Relaxed surfaces of BaY4Si5O17 (P21/m)

Miller indices refer to the conventional cell with roughly a = 5.6 Å, b = 20.0 Å, c = 6.9 Å, beta = 106.7°. A slab's termination, or an adsorbate's site, needn't be the most stable one. Unless it was free, the lattice is the bulk crystal's, which may come from another functional.

A (100) slab (4 Ba, 68 O, 20 Si and 16 Y atoms), relaxed in r2SCAN with the first 42 atoms held:
108
Lattice="6.8812 0 0 0 19.7935 0 0 0 25.5625" pbc="T T F"
O 3.406 11.154 10.674
O 3.406 18.537 10.674
O 0.378 14.845 10.836
Si 0.345 1.204 11.171
Si 0.345 8.692 11.171
Si 3.028 12.584 11.339
Si 3.028 17.106 11.339
Ba 1.751 4.948 11.418
Y 3.776 0.769 11.725
Y 3.776 9.128 11.725
O 5.756 4.948 12.016
Y 6.449 13.031 11.997
Y 6.449 16.659 11.997
O 1.56 0.677 12.113
O 5.89 1.45 12.089
O 5.89 8.447 12.089
O 1.56 9.22 12.113
O 4.262 13.331 12.051
O 4.262 16.359 12.051
O 1.754 12.46 12.353
O 1.754 17.23 12.353
O 3.54 2.563 13.209
O 3.54 7.333 13.209
O 3.733 10.573 13.45
O 3.733 19.117 13.45
O 1.031 3.434 13.512
O 1.031 6.463 13.512
O 6.285 11.346 13.474
O 6.418 14.845 13.546
O 6.285 18.344 13.474
Y 5.725 3.134 13.566
Y 5.725 6.762 13.566
Y 1.518 10.666 13.837
Y 1.518 19.024 13.837
Ba 3.542 14.845 14.144
Si 2.266 2.688 14.223
Si 2.266 7.209 14.223
Si 4.948 11.101 14.391
Si 4.948 18.589 14.391
O 4.915 4.948 14.727
O 1.887 1.257 14.888
O 1.887 8.64 14.888
O 5.115 2.642 7.912
O 5.115 7.254 7.912
O 1.206 10.965 8.143
O 5.326 10.978 8.051
O 1.206 18.725 8.143
O 5.326 18.712 8.051
O 2.402 3.187 8.178
O 2.402 6.71 8.178
O 1.021 14.845 8.298
Y 0.28 2.879 8.544
Y 0.28 7.018 8.544
Y 3.278 10.635 8.597
Y 3.278 19.056 8.597
Si 3.799 2.709 8.827
Si 3.799 7.187 8.827
Ba 5.557 14.845 8.768
Si 6.682 11.015 8.947
Si 6.682 18.675 8.947
O 6.497 4.948 9.385
O 3.518 1.229 9.523
O 3.518 8.668 9.523
Si 1.641 14.845 9.751
O 6.773 0.338 9.854
O 6.773 9.559 9.854
O 6.499 12.247 9.988
O 2.616 13.53 10.028
O 2.616 16.16 10.028
O 6.499 17.443 9.988
O 4.237 3.655 10.178
O 4.237 6.242 10.178
Si 5.229 4.948 10.457
O 0.766 2.641 10.566
O 0.766 7.255 10.566
O 4.527 12.538 14.997
O 4.527 17.152 14.997
Si 0.064 14.845 15.106
O 1.056 13.551 15.384
O 1.056 16.139 15.384
O 2.677 3.633 15.535
O 2.677 6.264 15.535
O 5.676 2.351 15.575
O 5.676 7.546 15.575
O 5.401 10.234 15.708
O 5.401 19.456 15.708
Si 3.652 4.948 15.812
O 1.776 11.126 16.04
O 1.776 18.564 16.04
O 5.677 14.845 16.178
Si 5.493 1.118 16.616
Si 5.493 8.779 16.616
Si 1.494 12.606 16.736
Si 1.494 17.084 16.736
Ba 6.618 4.948 16.794
Y 2.015 0.738 16.966
Y 2.015 9.159 16.966
Y 5.013 12.776 17.018
Y 5.013 16.915 17.018
O 4.272 4.948 17.264
O 4.087 1.068 17.419
O 4.087 8.828 17.419
O 2.891 13.084 17.384
O 2.891 16.606 17.384
O 6.849 1.082 17.511
O 6.849 8.815 17.511
O 0.178 12.539 17.65
O 0.178 17.151 17.65

A (010) slab (4 Ba, 68 O, 20 Si and 16 Y atoms), relaxed in r2SCAN with the first 64 atoms held:
108
Lattice="6.8812 0 0 3.1759 10.6189 0 0 0 35.5935" pbc="T T F"
O 5.321 1.986 12.212
O 6.909 7.296 12.212
Y 3.106 1.599 12.304
Y 4.694 6.908 12.304
Si 6.536 1.045 12.74
Si 8.124 6.354 12.74
O 4.994 4.762 12.792
O 6.582 10.071 12.792
O 0.991 1.962 12.985
O 2.579 7.272 12.985
O 6.159 0.232 14.076
O 3.342 3.083 14.098
O 7.747 5.542 14.076
O 4.93 8.392 14.098
Si 4.616 4.097 14.223
Si 6.204 9.406 14.223
Y 1.156 3.439 14.67
Y 2.744 8.749 14.67
O 5.85 3.385 14.969
O 7.438 8.695 14.969
O 2.573 0.098 15.17
O 4.161 5.407 15.17
Si 1.611 0.342 16.484
Ba 5.13 1.292 16.484
O 1.125 1.89 16.484
O 1.966 4.6 16.484
Si 3.199 5.651 16.484
Ba 6.718 6.601 16.484
O 2.713 7.199 16.484
O 3.554 9.91 16.484
O 2.573 0.098 17.797
O 4.161 5.407 17.797
O 5.85 3.385 17.998
O 7.438 8.695 17.998
Y 1.156 3.439 18.298
Y 2.744 8.749 18.298
Si 4.616 4.097 18.744
Si 6.204 9.406 18.744
O 6.159 0.232 18.891
O 3.342 3.083 18.869
O 7.747 5.542 18.891
O 4.93 8.392 18.869
O 0.991 1.962 19.982
O 2.579 7.272 19.982
Si 6.536 1.045 20.228
O 4.994 4.762 20.175
Si 8.124 6.354 20.228
O 6.582 10.071 20.175
Y 3.106 1.599 20.663
Y 4.694 6.908 20.663
O 5.321 1.986 20.755
O 6.909 7.296 20.755
O 0 0 21.432
O 1.588 5.309 21.432
O 3.148 3.323 22.109
O 4.736 8.633 22.109
Y 5.363 3.711 22.201
Y 6.951 9.02 22.201
Si 1.933 4.265 22.636
Si 3.521 9.574 22.636
O 3.475 0.548 22.689
O 5.063 5.857 22.689
O 7.478 3.347 22.882
O 9.066 8.657 22.882
O 4.337 6.918 7.968
O 2.47 2.066 8.144
Y 7.216 1.993 8.446
O 6.068 4.775 8.607
Y 2.292 7.014 8.57
Si 5.547 6.292 8.859
O 5.085 2.188 9.024
O 2.152 5.008 9.011
O 6.839 7.346 9.007
O 3.652 10.605 9.013
Si 3.537 1.879 9.292
O 9.085 8.651 10.025
O 3.353 0.585 10.25
O 7.558 3.115 10.292
Si 1.886 4.198 10.332
Si 3.488 9.652 10.3
O 4.836 6.006 10.363
O 3.218 3.157 10.534
Y 5.473 3.887 10.654
Y 6.912 8.998 10.675
O 4.74 8.723 10.754
O 1.671 5.181 11.613
O 10.022 10.554 11.598
O 5.094 2.255 24.027
O 2.032 5.136 24.038
O 6.739 7.639 24.038
O 3.902 10.352 23.998
Si 3.971 1.074 24.11
Si 5.555 6.502 24.128
Y 7.342 1.876 24.66
O 6.257 5.17 24.875
Y 9.047 7.706 24.938
O 7.796 10.381 24.899
O 2.702 1.529 25.008
O 4.331 7.138 24.98
Si 7.837 4.994 25.382
O 1.176 3.538 25.997
Ba 5.231 9.454 26.13
O 8.26 6.23 26.282
O 6.294 1.205 26.45
Si 8.494 10.532 26.472
O 9.337 9.154 26.57
Ba 3.792 2.854 26.783
O 4.022 0.221 27.379

A (150) slab (8 Ba, 136 O, 40 Si and 32 Y atoms), relaxed in r2SCAN with the first 97 atoms held:
216
Lattice="6.8812 0 0 1.0585 33.114 0 0 0 29.1171" pbc="T T F"
O 3.01 16.087 12.109
O 4.167 9.22 12.224
O 2.09 22.432 12.242
O 6.38 29.195 12.327
O 2.453 7.18 12.383
Si 4.74 19.71 12.383
Y 6.784 22.568 12.515
O 2.713 2.814 12.636
Si 1.404 25.641 12.631
Y 4.164 28.94 12.633
O 4.161 0.592 12.654
Si 5.674 32.089 12.678
O 1.616 9.701 12.829
Si 1.736 15.348 12.814
Y 5.196 16.143 12.78
O 4.598 23.195 12.76
Ba 6.718 2.334 12.993
O 0.557 4.918 12.956
Si 2.83 8.631 12.969
Y 6.282 9.335 12.986
Y 1.658 11.948 12.957
Si 5.109 12.652 12.975
O 7.383 16.365 12.988
Ba 1.222 18.948 12.951
O 6.948 24.759 12.982
O 1.059 27.198 12.972
O 2.05 29.638 12.961
Si 6.204 5.934 13.129
O 6.324 11.582 13.115
Y 2.744 5.14 13.164
O 4.4 31.202 13.184
O 5.227 18.469 13.308
O 3.779 20.691 13.289
Si 3.324 22.308 13.266
Y 4.834 25.457 13.311
Si 7.594 28.756 13.313
Y 2.215 31.829 13.429
Si 3.199 1.573 13.561
O 5.486 14.102 13.56
O 2.619 25.201 13.617
O 3.772 12.063 13.72
O 6.909 31.965 13.701
O 4.93 5.196 13.834
O 6.582 7.323 13.878
O 1.966 0.73 14.189
O 7.074 21.237 14.247
O 4.465 27.511 14.307
O 2.191 14.864 14.358
O 3.176 8.513 14.559
O 4.161 2.162 14.76
O 2.945 22.63 14.81
O 4.386 16.296 14.928
O 7.217 28.903 14.87
O 6.651 9.703 15.239
O 1.422 11.83 15.283
O 2.579 4.963 15.397
O 7.383 18.175 15.416
O 4.792 24.939 15.501
O 0.866 2.924 15.557
Si 3.152 15.453 15.556
Y 5.196 18.311 15.688
Si 6.697 21.384 15.804
Y 2.576 24.683 15.806
O 3.631 29.449 15.828
O 2.184 31.671 15.809
O 3.01 18.938 15.933
Si 4.086 27.832 15.851
O 6.909 5.445 16.002
Si 7.029 11.092 15.988
Y 3.608 11.886 15.953
O 5.85 0.661 16.129
Si 1.242 4.374 16.142
Y 6.951 7.691 16.131
Si 3.521 8.395 16.149
Ba 6.515 14.692 16.124
O 6.352 22.942 16.145
O 7.343 25.381 16.135
Y 4.694 5.078 16.16
O 5.795 12.108 16.161
O 5.36 20.502 16.156
Ba 6.188 31.192 16.167
Y 1.156 0.884 16.337
Si 4.616 1.678 16.303
O 4.736 7.325 16.288
Si 1.736 18.051 16.439
O 2.812 26.946 16.358
O 3.639 14.213 16.481
O 2.191 16.434 16.463
Y 3.246 21.2 16.484
Si 6.006 24.499 16.486
Y 7.508 27.572 16.603
O 3.898 9.846 16.734
Si 2.67 30.43 16.734
O 1.031 20.945 16.79
O 2.184 7.807 16.894
O 5.321 27.708 16.875
O 3.342 0.939 17.008
O 5.97 22.729 8.271
O 1.023 24.744 8.574
O 4.534 30.956 8.692
O 3.13 18.034 8.934
O 3.836 26.62 9.025
O 4.932 2.196 9.058
O 4.652 20.23 9.07
O 6.026 13.287 9.212
Si 6.657 23.886 9.159
O 2.001 29.261 9.22
O 7.829 32.895 9.193
O 4.245 11.286 9.293
Y 1.731 26.739 9.305
Y 5.648 32.879 9.255
O 5.642 4.856 9.359
O 4.446 7.182 9.447
O 3.352 13.882 9.395
Y 6.648 20.894 9.429
O 2.02 20.467 9.549
Si 3.33 19.523 9.609
O 6.421 27.468 9.613
Si 3.341 30.178 9.581
O 2.51 0.639 9.724
O 1.104 15.768 9.669
Si 4.579 12.8 9.752
Y 1.135 13.515 9.825
Y 3.345 16.243 9.844
Si 5.929 3.234 9.866
O 2.184 8.949 9.913
Ba 3.029 23.276 9.896
O 5.563 24.903 9.877
O 0.685 3.244 9.981
Ba 1.118 6.169 10.015
Y 4.384 9.262 9.979
Si 5.109 26.518 10
Si 6.9 16.833 10.144
Y 6.514 29.636 10.183
Si 2.19 32.917 10.23
Si 4.693 5.83 10.29
O 7.17 18.33 10.307
Y 3.007 2.652 10.442
O 7.204 22.87 10.367
O 5.493 16.179 10.5
O 4.33 29.267 10.498
O 2.679 31.369 10.518
Si 1.2 9.901 10.649
O 3.296 5.087 10.713
O 1.434 11.463 10.728
O 6.588 9.372 10.753
O 1.87 25.559 11.089
O 6.014 31.764 11.099
O 3.689 19.07 11.246
O 5.134 3.227 11.278
O 4.643 12.806 11.411
O 5.669 6.349 11.573
O 4.718 26.787 11.562
O 0.793 0.322 11.719
O 5.967 20.517 11.683
O 1.376 13.966 11.998
O 5.009 3.095 17.041
O 5.574 16.673 17.286
O 1.418 29.643 17.381
O 0.688 10.659 17.512
O 2.708 23.278 17.5
O 1.776 4.362 17.678
O 1.212 13.813 17.792
O 3.781 31.041 17.771
O 1.378 18.361 17.995
O 5.546 24.565 18.011
O 3.057 11.933 18.33
O 0.813 0.742 18.417
O 4.964 5.51 18.403
O 6.683 7.672 18.396
O 4.704 18.686 18.441
Si 5.249 7.016 18.645
O 3.104 20.794 18.6
Y 3.36 14.291 18.726
O 7.206 27.324 18.746
Si 1.671 11.163 18.796
Si 5.223 17.166 18.794
Y 0.869 20.547 18.969
Ba 5.138 10.614 19.14
O 5.677 13.821 19.092
Si 2.354 23.614 19.08
O 1.881 25.193 19.149
Y 2.025 7.677 19.154
Si 7.306 13.762 19.216
O 5.626 29.659 19.213
Y 5.309 3.145 19.295
O 4.252 8.038 19.291
O 3.844 16.332 19.282
Si 4.283 30.558 19.337
Si 1.828 4.236 19.351
Ba 4.403 27.232 19.406
Si 4.113 19.863 19.472
O 1.017 22.662 19.476
O 7.61 31.705 19.531
O 2.025 9.849 19.629
Si 6.77 0.167 19.725
Y 2.725 0.742 19.679
O 5.353 1.086 19.691
O 3.057 3.203 19.682
O 0.701 12.142 19.697
Y 0.953 29.499 19.665
O 0.351 3.841 19.824
Y 1.777 17.224 19.825
O 6.461 17.16 19.822
O 5.502 20.673 19.837
O 3.123 29.54 19.8
O 2.16 5.766 19.858
Y 5.757 23.59 19.852
Si 0.889 26.32 19.922
O 1.455 14.766 20.039
O 3.627 23.428 20.037
O 4.426 31.932 20.12
O 2.961 19.053 20.383
O 6.508 25.473 20.547
O 1.704 27.354 20.815
O 0.939 0.609 20.873

A (011) slab (4 Ba, 68 O, 20 Si and 16 Y atoms), relaxed in r2SCAN with the first 52 atoms held:
108
Lattice="5.5418 0 0 -1.9717 20.8626 0 0 0 30.2386" pbc="T T F"
O -0.571 13.906 12.239
Si 0.902 17.836 12.191
O 2.133 13.915 12.267
O 1.141 2.136 12.375
O 3.602 1.081 12.601
O 4.086 8.095 12.595
O 0.015 16.609 12.735
Y 3.626 12.325 13.233
Si 2.266 1.493 13.445
O 1.456 18.789 13.384
Y 3.12 20.305 13.357
O 2.164 10.642 13.514
O 2.594 5.513 13.567
Ba 4.806 4.048 13.96
O 1.52 0.19 14.06
Si 4.64 8.048 14.122
O 2.948 16.14 14.155
O 0 9.39 14.339
O 0.015 12.04 14.256
O -0.015 6.739 14.423
O 2.594 2.639 14.524
Si 0.902 10.731 14.557
O -1.52 18.589 14.619
Ba 0.736 14.732 14.719
O 2.948 13.266 15.112
O 3.378 8.137 15.165
Si 3.276 17.286 15.234
Y 0.45 19.337 15.322
O 2.114 20.852 15.295
Y 1.916 6.454 15.446
O -0.015 2.171 15.944
O 1.456 10.684 16.084
O 1.939 17.698 16.078
O -1.141 16.644 16.304
O 0.571 4.874 16.44
O 3.409 4.864 16.412
Si 4.64 0.943 16.488
Y 1.916 3.012 16.592
Si 3.276 12.996 16.663
Y 3.12 9.455 16.971
O 4.021 11.585 16.952
O -1.141 14.152 17.134
Si 4.752 5.152 17.275
O 1.631 7.69 17.349
O 3.378 1.498 17.377
O 0 0 17.467
O 1.939 13.172 17.585
O 0.192 19.365 17.557
Si -1.182 15.711 17.659
O 4.711 6.711 17.8
O -0.451 9.278 17.982
Y 0.45 11.407 17.963
O -0.609 14.319 7.795
Ba 2.996 13.058 8.368
O 0.971 16.433 8.475
Si -0.061 15.296 8.93
O -0.885 11.261 8.983
O -1.581 19.118 9.027
Y 2.693 17.478 9.237
O -1.394 15.836 9.791
O 0.482 20.736 9.775
O 0.849 14.326 10.001
O 0.053 2.712 10.051
Si -0.747 19.827 10.232
Y 4.029 1.24 10.407
Si -0.371 10.838 10.412
O 2.756 2.956 10.458
O 0.364 9.353 10.572
Si 1.274 3.065 10.977
Y -0.32 7.066 11.023
O 0.79 11.899 11.051
O 3.707 5.659 11.157
O -0.098 18.6 11.167
O -1.899 20.517 11.193
O 2.216 17.303 11.347
Si 0.791 13.532 11.417
O 1.097 4.749 11.486
O 3.894 10.864 11.462
O 1.677 7.226 11.721
Y 2.299 9.383 11.818
Si 2.344 5.72 11.997
Y 3.677 15.795 12.083
Y 1.674 17.813 18.236
Si 0.3 7.883 18.316
O 2.975 15.933 18.459
O 0.197 15.978 18.494
Si -1.073 19.929 18.481
O 4.647 4.236 18.614
O 2.035 10.076 18.764
O 1.459 2.959 18.866
O 3.434 18.774 18.938
Y 1.734 14.322 19.436
Y 2.977 1.519 19.51
O -0.327 20.725 19.667
Si 0.16 3.545 19.752
O 0.186 12.847 19.789
O 0.661 7.81 19.883
O 4.108 10.946 19.918
Ba 2.717 6.112 20.09
Si 2.78 9.927 20.19
O 4.771 2.37 20.35
O 3.548 8.574 20.629
O 3.289 13.468 20.615
O 0.722 4.692 20.694
Si -1.077 12.39 20.76
Y -0.146 9.646 21.404
O 1.802 10.376 21.353
O -0.657 11.662 22.122

A (001) slab (4 Ba, 68 O, 20 Si and 16 Y atoms), relaxed in r2SCAN with the first 64 atoms held:
108
Lattice="5.5418 0 0 0 19.7935 0 0 0 31.6621" pbc="T T F"
O 2.164 11.346 12.147
O 2.164 18.344 12.147
Y 3.626 13.031 12.413
Y 3.626 16.659 12.413
O 0 0 12.535
O 0 9.897 12.535
Y 1.916 3.134 12.657
Y 1.916 6.762 12.657
O 3.378 1.45 12.922
O 3.378 8.447 12.922
O 0.571 4.948 13.1
O 3.409 4.948 13.071
Si 0.902 11.101 13.165
Si 0.902 18.589 13.165
O 0.015 12.437 13.293
O 0.015 17.253 13.293
Si 4.752 4.948 13.981
O 2.948 13.331 14.493
O 2.948 16.359 14.493
O 1.456 10.573 14.599
Ba 0.736 14.845 14.583
O 1.456 19.117 14.599
O 1.631 2.563 14.853
O 1.631 7.333 14.853
O 4.711 3.635 14.972
O 4.711 6.262 14.972
Y 3.12 0.769 15.052
Y 3.12 9.128 15.052
O 4.021 11.154 15.707
O 4.021 18.537 15.707
Si 0.294 2.688 15.783
Si 0.294 7.209 15.783
Si 3.276 12.584 15.879
Si 3.276 17.106 15.879
O 5.09 1.257 15.955
O 5.09 8.64 15.955
Y 0.45 10.666 16.61
Y 0.45 19.024 16.61
O 4.401 13.532 16.69
O 4.401 16.158 16.69
O 1.939 12.46 16.809
O 1.939 17.23 16.809
O 2.114 0.677 17.064
Ba 2.834 4.948 17.079
O 2.114 9.22 17.064
O 0.622 3.434 17.169
O 0.622 6.463 17.169
Si 4.359 14.845 17.681
O 3.555 2.541 18.369
O 3.555 7.356 18.369
Si 2.668 1.204 18.497
Si 2.668 8.692 18.497
O 0.161 14.845 18.591
O 2.999 14.845 18.562
O 0.192 11.346 18.74
O 0.192 18.344 18.74
Y 1.654 13.031 19.005
Y 1.654 16.659 19.005
O 3.57 0 19.127
O 3.57 9.897 19.127
Y 5.486 3.134 19.25
Y 5.486 6.762 19.25
O 1.406 1.45 19.515
O 1.406 8.447 19.515
O 4.824 13.218 7.998
Ba 3.023 14.845 8.043
O 4.824 16.472 7.998
O 0.78 11.178 9.093
O 0.78 18.512 9.093
Si 5.421 12.5 9.281
Si 5.421 17.191 9.281
Y 2.596 10.698 10.115
O 0.943 13.538 10.097
O 0.943 16.152 10.097
Y 2.596 18.992 10.115
O 4.127 12.25 10.317
O 4.127 17.44 10.317
O 3.876 0.846 10.491
O 3.876 9.051 10.491
Si 0.83 14.845 11.071
O 0.147 2.425 11.753
O 0.147 7.472 11.753
Si 4.642 1.202 11.863
Si 4.642 8.695 11.863
O 4.972 14.845 11.905
O 2.144 14.845 12.038
O 1.426 4.948 19.624
O 4.14 4.948 19.757
Si 4.469 11.099 19.799
Si 4.469 18.591 19.799
O 3.424 12.322 19.91
O 3.424 17.369 19.91
Si 2.741 4.948 20.591
O 5.235 10.743 21.171
O 5.235 18.947 21.171
O 4.985 2.354 21.345
O 4.985 7.543 21.345
Y 0.974 0.801 21.548
Y 0.974 9.095 21.548
O 2.627 3.641 21.565
O 2.627 6.256 21.565
Si 3.691 2.603 22.381
Si 3.691 7.294 22.381
O 2.79 1.282 22.569
O 2.79 8.615 22.569
Ba 0.547 4.948 23.619
O 4.288 3.321 23.665
O 4.288 6.575 23.665

A (150) slab (8 Ba, 136 O, 40 Si and 32 Y atoms), relaxed in r2SCAN with the first 95 atoms held:
216
Lattice="6.8812 0 0 1.0585 33.114 0 0 0 28.8967" pbc="T T F"
O 5.755 13.476 12.113
O 3.678 26.688 12.132
O 0.028 0.338 12.217
O 4.041 11.437 12.273
Si 6.328 23.966 12.273
Y 1.49 26.824 12.404
Y 4.694 0.082 12.523
O 5.749 4.848 12.544
O 4.301 7.07 12.525
Si 2.992 29.897 12.521
Si 6.204 3.231 12.567
O 6.186 27.451 12.649
O 3.204 13.958 12.719
Si 3.324 19.605 12.704
Y 6.784 20.399 12.67
O 2.145 9.174 12.846
Y 3.246 16.204 12.847
Ba 2.81 23.205 12.84
O 2.579 0.78 12.851
Ba 1.424 6.591 12.883
Si 4.418 12.887 12.858
Y 0.988 13.591 12.876
Si 6.697 16.908 12.865
O 2.09 20.621 12.878
O 1.655 29.015 12.872
O 2.646 31.455 12.862
Si 0.91 10.191 13.019
O 1.031 15.838 13.004
O 4.93 2.345 13.074
Y 4.332 9.397 13.054
O 6.815 22.726 13.198
O 5.367 24.947 13.179
Si 4.912 26.564 13.156
Y 6.422 29.713 13.2
Si 2.301 33.012 13.202
Y 2.744 2.972 13.319
Si 4.787 5.829 13.451
O 7.074 18.359 13.45
O 4.207 29.458 13.506
O 0.557 3.107 13.591
O 5.36 16.32 13.61
O 6.518 9.452 13.724
O 1.289 11.579 13.768
O 3.554 4.987 14.079
O 1.781 25.494 14.137
O 3.779 19.121 14.247
O 6.053 31.767 14.197
O 4.764 12.77 14.448
O 5.749 6.418 14.649
O 4.533 26.886 14.7
O 0.866 0.046 14.76
O 5.974 20.552 14.818
O 1.357 13.96 15.129
O 3.01 16.087 15.172
O 4.167 9.22 15.287
O 2.09 22.432 15.306
O 2.453 7.18 15.447
Si 4.74 19.71 15.446
O 6.38 29.195 15.39
Y 6.784 22.568 15.578
O 4.161 0.592 15.718
O 2.713 2.814 15.699
Si 1.404 25.641 15.694
Y 4.164 28.94 15.696
Si 5.674 32.089 15.741
Y 5.196 16.143 15.843
O 4.598 23.195 15.823
O 1.616 9.701 15.892
Si 1.736 15.348 15.878
O 0.557 4.918 16.019
Si 2.83 8.631 16.032
Y 6.282 9.335 16.05
Y 1.658 11.948 16.021
Si 5.109 12.652 16.038
Ba 1.222 18.948 16.014
O 6.948 24.759 16.046
O 1.059 27.198 16.035
O 2.05 29.638 16.024
Ba 6.718 2.334 16.056
O 7.383 16.365 16.051
Y 2.744 5.14 16.227
Si 6.204 5.934 16.192
O 6.324 11.582 16.178
O 4.4 31.202 16.247
Si 3.324 22.308 16.329
O 5.227 18.469 16.371
O 3.779 20.691 16.353
Y 4.834 25.457 16.374
Si 7.594 28.756 16.376
Y 2.215 31.829 16.492
Si 3.199 1.573 16.624
O 5.486 14.102 16.624
O 2.619 25.201 16.68
O 3.772 12.063 16.783
O 6.909 31.965 16.765
O 7.078 20.823 8.191
O 6.751 27.477 8.196
O 6.487 2.35 8.419
O 2.623 7.944 8.48
O 2.263 28.899 8.493
O 4.57 22.401 8.901
O 5.154 30.963 9.033
O 5.972 24.752 9.106
Si 0.954 28.135 9.127
Y 6.513 4.227 9.205
O 1.701 4.839 9.159
O 5.799 15.487 9.165
O 0.722 17.412 9.151
Y 2.985 30.768 9.208
O 6.697 6.907 9.269
O 4.901 18.049 9.298
O 2.643 20.14 9.333
Y 5.25 20.479 9.316
O 2.111 0.197 9.358
O 3.144 2.673 9.367
Si 1.248 7.698 9.378
O 5.847 11.374 9.393
Si 1.232 21.036 9.408
O 0.683 9.317 9.468
Y 1.219 24.699 9.465
Ba 4.517 27.21 9.475
O 7.736 31.764 9.472
Si 3.318 1.139 9.615
O 4.338 5.027 9.614
Si 4.771 23.806 9.612
Ba 3.053 10.685 9.652
O 3.714 13.272 9.697
Si 6.132 17.023 9.652
Y 2.643 18.08 9.736
O 3.435 24.729 9.693
Y 6.84 0.878 9.846
Si 2.932 4.228 9.941
Y 4.225 7.166 9.903
Y 5.944 13.58 9.859
O 1.483 22.562 9.873
Si 6.46 30.822 9.961
O 7.039 29.285 10.107
Si 6.39 10.131 10.248
O 1.531 26.963 10.158
O 4.616 0.694 10.341
Si 2.709 14.267 10.371
O 1.27 13.623 10.601
O 2.994 15.775 10.611
O 7.153 20.294 10.591
O 2.098 7.367 10.745
O 5.106 9.211 10.73
O 6.631 2.965 11.038
O 3.403 29.763 10.994
O 5.241 23.374 11.206
O 6.181 16.924 11.322
O 2.707 4.172 11.541
O 6.107 31.228 11.536
O 0.352 10.726 11.557
O 7.604 24.74 11.663
O 2.901 18.179 11.984
O 4.608 20.234 11.959
O 4.937 5.259 16.978
O 6.597 7.322 16.993
O 1.978 0.769 17.331
O 2.267 14.799 17.371
O 6.788 21.492 17.474
O 4.441 27.548 17.454
O 3.299 8.472 17.596
O 4.271 2.204 17.744
O 2.913 22.593 17.877
O 7.204 28.916 17.927
O 4.397 16.32 18.22
O 7.375 18.18 18.174
O 6.501 9.811 18.269
Si 6.725 11.375 18.342
O 1.337 11.902 18.262
O 2.444 5.113 18.509
O 4.903 24.923 18.599
O 0.798 2.951 18.698
Si 3.097 15.429 18.669
O 1.884 31.554 18.651
Si 1.04 4.452 18.87
Y 5.258 18.437 18.891
Y 3.526 12.056 19.015
Y 2.682 24.632 19.015
Si 4.11 27.88 19.027
O 5.733 12.302 19.1
Si 6.538 21.362 19.051
O 3.627 29.505 19.086
Y 4.583 5.122 19.206
Y 6.848 7.774 19.167
Ba 6.49 15.009 19.219
Ba 6.059 31.185 19.167
O 6.846 5.525 19.347
Si 3.379 8.516 19.255
O 5.135 20.542 19.35
Si 6.188 24.412 19.307
Si 4.651 1.811 19.387
O 5.938 0.827 19.458
O 3.584 14.161 19.549
O 1.942 16.256 19.453
Si 1.344 17.878 19.538
O 7.407 25.363 19.519
O 2.83 26.96 19.49
Y 1.361 0.453 19.55
O 4.626 7.462 19.626
O 2.765 18.682 19.629
O 3.68 10.041 19.692
Y 2.95 21.315 19.686
O 6.297 22.905 19.691
Y 7.573 27.795 19.679
O 1.947 8.004 19.812
O 0.875 20.734 19.844
Si 2.556 30.561 19.809
O 3.301 1.194 19.967
O 4.903 3.304 20.027
O 5.427 27.77 19.951
O 6.851 17.575 20.422
O 2.959 23.209 20.483
O 1.335 29.73 20.474
O 3.33 31.718 20.615
